Relaxed crystal structures

Gd2SnI2 (P-3m1), relaxed in HSE06+D3:
{"group": "P-3m1", "cell": {"a": 4.359, "c": 10.432}, "sites": [["Gd", "2d", "1/3", "2/3", 0.1625], ["Sn", "1a", 0, 0, 0], ["I", "2d", "1/3", "2/3", 0.6535]]}

Mn2TeI2 (P-3m1), relaxed in r2SCAN+rVV10:
{"group": "P-3m1", "cell": {"a": 4.315, "c": 10.972}, "sites": [["Mn", "2d", "1/3", "2/3", 0.1243], ["Te", "1a", 0, 0, 0], ["I", "2d", "1/3", "2/3", 0.3504]]}

Mn2TeI2 (P-3m1), relaxed in r2SCAN+rVV10:
{"group": "P-3m1", "cell": {"a": 4.104, "c": 10.198}, "sites": [["Mn", "2d", "1/3", "2/3", 0.1658], ["Te", "1a", 0, 0, 0], ["I", "2d", "1/3", "2/3", 0.6725]]}
